Relaxed structures from a DFT study of the aqueous equilibrium [As(H2PO4)(OH)2] ⇌ [As(HPO4)(OH)2]⁻ + H⁺; ligand, in any protonation state: phosphate

They can include metastable forms and fragments. Learned potentials proposed many of the starting structures.

A dissolved species (1 As, 4 H, 6 O and 1 P atoms, singlet), relaxed in B3LYP-D4 in a continuum of water:
12
pbc="F F F"
As -1.731 0.101 -0.499
O 1.01 -0.323 1.594
P 1.061 -1.092 0.207
O -0.439 -1.256 -0.241
O 1.719 -0.108 -0.85
O 1.823 -2.345 0.316
O -0.614 1.216 -1.392
O -1.344 0.985 1.037
H 0.253 0.314 1.635
H 1.07 0.566 -1.177
H -0.801 1.174 -2.347
H -2.007 0.769 1.718

A dissolved species (1 As, 4 H, 6 O and 1 P atoms, singlet), relaxed in B3LYP-D4 in a continuum of water:
12
pbc="F F F"
As -0.152 1.244 -1.303
O -2.195 -1.748 1.145
P -1.04 -0.944 0.718
O -1.344 0.095 -0.431
O -0.452 -0.09 1.917
O 0.13 -1.859 0.165
O 0.448 1.864 0.293
O 1.205 0.037 -1.463
H 0.055 0.697 1.591
H 0.741 -1.363 -0.439
H 1.31 2.308 0.198
H 1.296 -0.242 -2.392

A dissolved species (1 As, 4 H, 6 O and 1 P atoms, singlet), relaxed in B3LYP-D4 in a continuum of water:
12
pbc="F F F"
As 0.849 1.021 1.539
O 0.733 0.857 -0.342
P -0.357 0.023 -1.108
O -0.048 0.152 -2.645
O -0.056 -1.495 -0.764
O -1.739 0.457 -0.811
O 0.558 -0.763 1.825
O -0.847 1.52 1.793
H -1.454 1.154 1.114
H 0.828 -0.159 -2.938
H 0.151 -1.59 0.2
H 1.381 -1.179 2.138

A dissolved species (1 As, 6 H, 7 O and 1 P atoms, singlet), relaxed in B3LYP-D4 in a continuum of water:
15
pbc="F F F"
As 0.619 0.542 1.205
O 0.706 0.257 -0.595
P -0.405 -0.394 -1.563
O -0.152 -1.957 -1.165
O -1.771 0.012 -1.077
O -0.025 -0.143 -2.977
O 0.659 -1.685 1.456
O 0.401 2.755 0.566
O -1.125 0.51 1.435
H -1.583 0.343 0.555
H -0.839 -2.561 -1.496
H 1.219 3.044 0.123
H 0.377 -2.068 0.589
H 1.583 -1.966 1.581
H 0.335 3.311 1.362

A dissolved species (1 As, 4 H, 6 O and 1 P atoms, singlet), relaxed in B3LYP-D4 in a continuum of water:
12
pbc="F F F"
As 0.761 1.078 1.545
O 0.715 0.88 -0.336
P -0.314 -0.018 -1.113
O 0.011 0.117 -2.647
O 0.064 -1.515 -0.756
O -1.723 0.341 -0.84
O 0.509 -0.707 1.85
O -0.954 1.538 1.728
H -1.528 1.12 1.049
H 0.906 -0.149 -2.926
H 1.32 -1.089 2.23
H 0.234 -1.597 0.216

A dissolved species (1 As, 4 H, 6 O and 1 P atoms, singlet), relaxed in B3LYP-D4 in a continuum of water:
12
pbc="F F F"
As 0.914 0.907 1.591
O 0.804 0.821 -0.293
P -0.269 -0.011 -1.088
O 0.116 0.09 -2.613
O 0.064 -1.531 -0.81
O -1.654 0.396 -0.754
O 0.683 -0.899 1.797
O -0.795 1.336 1.876
H -1.389 1.009 1.164
H -0.277 0.841 -3.092
H 0.278 -1.656 0.149
H 1.525 -1.303 2.073

A dissolved species (1 As, 6 H, 7 O and 1 P atoms, singlet), relaxed in B3LYP-D4 in a continuum of water:
15
pbc="F F F"
As -0.083 -0.362 1.134
O 1.085 -1.425 0.065
P 1.46 -1.249 -1.449
O 0.093 -1.361 -2.25
O 2.453 -2.205 -1.969
O 1.967 0.247 -1.595
O 0.557 1.224 0.481
O -1.355 -0.514 -0.149
O -2.063 1.139 2.061
H -2.211 0.905 2.991
H -2.116 0.043 0.091
H -0.666 -1.008 -1.72
H -1.751 2.058 2.084
H 1.102 1.661 1.16
H 1.525 0.847 -0.935

A dissolved species with 12 outer waters (1 As, 28 H, 18 O and 1 P atoms, singlet), relaxed in B3LYP-D4 in a continuum of water:
48
pbc="F F F"
As -0.856 -0.21 -1.706
O 0.659 1.193 1.055
P 1.669 0.783 -0.109
O 0.79 0.701 -1.395
O 2.638 1.986 -0.277
O 2.416 -0.47 0.192
O -1.537 1.167 -2.609
O -1.603 0.286 -0.142
H -0.279 0.972 0.813
H 2.185 2.895 -0.506
H -1.202 1.099 -3.553
H -1.695 -0.528 0.46
O 2.407 -2.063 -2.139
H 1.664 -2.67 -1.997
H 2.453 -1.536 -1.311
O 1.51 4.172 -0.88
H 1.513 4.792 -0.134
H 0.544 3.984 -1.07
O -0.398 0.864 -5.004
H 0.423 0.369 -4.753
H -0.882 0.272 -5.6
O -1.598 -1.755 1.47
H -0.711 -2.152 1.253
H -2.269 -2.462 1.317
O -3.548 -3.661 1.071
H -3.639 -3.904 0.136
H -3.354 -4.499 1.52
O 1.243 -3.103 3.764
H 2.059 -2.74 4.142
H 0.539 -2.442 3.988
O 0.911 -2.693 1.035
H 1.144 -2.86 1.978
H 1.454 -1.92 0.767
O 0.844 0.98 3.856
H 0.848 1.115 2.886
H 0.49 1.805 4.222
O 1.937 -0.368 -4.277
H 2.062 -0.979 -3.51
H 2.387 -0.799 -5.018
O -1.053 3.662 -1.442
H -1.58 3.502 -0.627
H -1.147 2.813 -1.93
O -0.769 -1.269 4.111
H -1.164 -1.393 3.219
H -0.257 -0.43 4.047
O -2.626 2.756 0.678
H -2.275 2.894 1.571
H -2.346 1.845 0.437

A dissolved species with 12 outer waters (1 As, 30 H, 19 O and 1 P atoms, singlet), relaxed in B3LYP-D4 in a continuum of water:
51
pbc="F F F"
As -1.718 -0.767 0.13
O -0.927 -2.186 -0.793
P 0.264 -2.374 -1.801
O -0.322 -2.473 -3.24
O 1.1 -3.559 -1.495
O 1.097 -1.018 -1.717
O -0.425 0.469 -0.262
O -2.792 -0.342 -1.238
O -2.731 2.286 1.819
H -2.887 1.483 2.379
H -3.186 0.572 -1.079
H -0.987 -1.709 -3.521
H -1.767 2.345 1.739
H 0.048 0.753 0.582
H 0.612 -0.3 -1.19
O 0.8 1.159 1.97
H 0.706 2.086 2.236
H 1.781 0.981 1.915
O -3.598 2.156 -0.793
H -2.809 2.533 -1.239
H -3.364 2.212 0.167
O -0.521 -0.744 3.52
H -0.023 -0.06 3.02
H -0.143 -0.737 4.427
O -3.105 0.06 3.369
H -3.407 0.302 4.257
H -2.17 -0.259 3.489
O 3.126 -3.678 0.33
H 2.38 -3.697 -0.319
H 3.755 -4.342 0.01
O -0.461 1.563 -4.339
H 0.449 1.193 -4.267
H -0.613 2.033 -3.488
O 2.005 0.305 -4.054
H 2.747 0.88 -3.815
H 1.793 -0.19 -3.235
O 3.392 0.52 1.8
H 3.996 1.27 1.685
H 3.515 -0.043 0.988
O 3.659 -1.059 -0.385
H 3.602 -1.996 -0.08
H 2.846 -0.956 -0.918
O -1.945 -0.646 -3.818
H -2.303 -0.471 -2.914
H -1.425 0.17 -4.052
O -1.037 2.653 -1.847
H -0.762 1.91 -1.259
H -0.526 3.421 -1.551
O 0.488 -0.805 6.123
H 0.34 0.023 6.606
H 1.45 -0.931 6.149

A dissolved species (1 As, 3 H, 6 O and 1 P atoms, charge -1, singlet), relaxed in B3LYP-D4 in a continuum of water:
11
pbc="F F F"
As 1.583 -0.775 -0.536
O -2.463 -1.216 0.904
P -1.355 -0.41 0.319
O -0.023 -1.319 0.217
O -1.558 0.252 -1.023
O -0.937 0.709 1.41
O 1.648 0.837 0.349
O 0.897 -0.092 -2.038
H 2.305 0.781 1.064
H -0.045 1.067 1.196
H -0.052 0.166 -1.861

A dissolved species (1 As, 3 H, 6 O and 1 P atoms, charge -1, singlet), relaxed in B3LYP-D4 in a continuum of water:
11
pbc="F F F"
As -1.445 1.15 -0.483
O -0.776 -0.671 -0.906
P 0.67 -1.11 -0.502
O 0.684 -1.091 1.096
O 1.109 -2.432 -0.997
O 1.621 0.058 -0.981
O -1.12 0.923 1.346
O -0.009 1.983 -0.839
H 0.1 -0.362 1.438
H -1.928 0.594 1.777
H 1.093 0.957 -0.949

A dissolved species (1 As, 3 H, 6 O and 1 P atoms, charge -1, singlet), relaxed in B3LYP-D4 in a continuum of water:
11
pbc="F F F"
As 1.59 -0.004 0.942
O 0.015 0.945 1.002
P -1.153 0.906 -0.12
O -1.827 -0.543 0.118
O -0.489 0.94 -1.474
O -2.178 1.936 0.21
O 0.66 -1.567 0.652
O 2.039 0.367 -0.756
H -1.127 -1.23 0.191
H 1.27 -2.307 0.493
H 1.199 0.557 -1.26

A dissolved species (1 As, 3 H, 6 O and 1 P atoms, charge -1, singlet), relaxed in B3LYP-D4 in a continuum of water:
11
pbc="F F F"
As 1.974 -0.432 -0.106
O -0.708 1.229 1.145
P -0.991 -0.205 0.793
O 0.405 -1.005 0.705
O -1.937 -1.012 1.614
O -1.479 -0.153 -0.76
O 1.916 1.267 0.488
O 1.292 -0.211 -1.773
H 0.979 1.495 0.736
H -1.797 -1.009 -1.093
H 0.346 0.036 -1.748

A dissolved species with 12 outer waters (1 As, 27 H, 18 O and 1 P atoms, charge -1, singlet), relaxed in B3LYP-D4 in a continuum of water:
47
pbc="F F F"
As 2.572 -1.241 -2.522
O -1.262 -2.02 -0.736
P -0.232 -0.992 -1.138
O 1.119 -1.789 -1.468
O -0.559 -0.09 -2.303
O 0.093 -0.132 0.153
O 2.907 0.31 -1.657
O 1.631 -0.481 -3.839
H 3.189 0.177 -0.71
H 0.22 0.873 0.051
H 0.773 -0.154 -3.458
O -0.304 -3.379 1.574
H 0.629 -3.086 1.549
H -0.695 -2.957 0.78
O 2.399 -2.552 0.974
H 1.992 -2.443 0.093
H 2.799 -1.671 1.135
O -3.13 -0.975 1.141
H -2.425 -1.379 0.59
H -3.569 -0.351 0.515
O 3.533 0.04 0.971
H 4.473 0.113 1.198
H 3.075 0.747 1.491
O 1.87 2.766 -2.121
H 2.292 1.875 -2.024
H 2.605 3.397 -2.111
O -1.958 2.14 -1.588
H -1.411 2.45 -0.845
H -1.453 1.357 -1.92
O -3.546 -1.769 -2.274
H -4.161 -2.478 -2.034
H -2.735 -1.941 -1.737
O -4.182 0.6 -0.896
H -3.429 1.201 -1.105
H -4.037 -0.184 -1.474
O 2.007 1.87 2.326
H 1.388 1.192 2.713
H 2.337 2.399 3.067
O -2.282 0.347 3.355
H -2.484 1.285 3.219
H -2.603 -0.108 2.531
O 0.408 2.429 0.138
H 0.97 2.667 -0.643
H 1.003 2.454 0.922
O 0.388 -0.18 2.943
H -0.542 0.052 3.182
H 0.324 -0.389 1.988
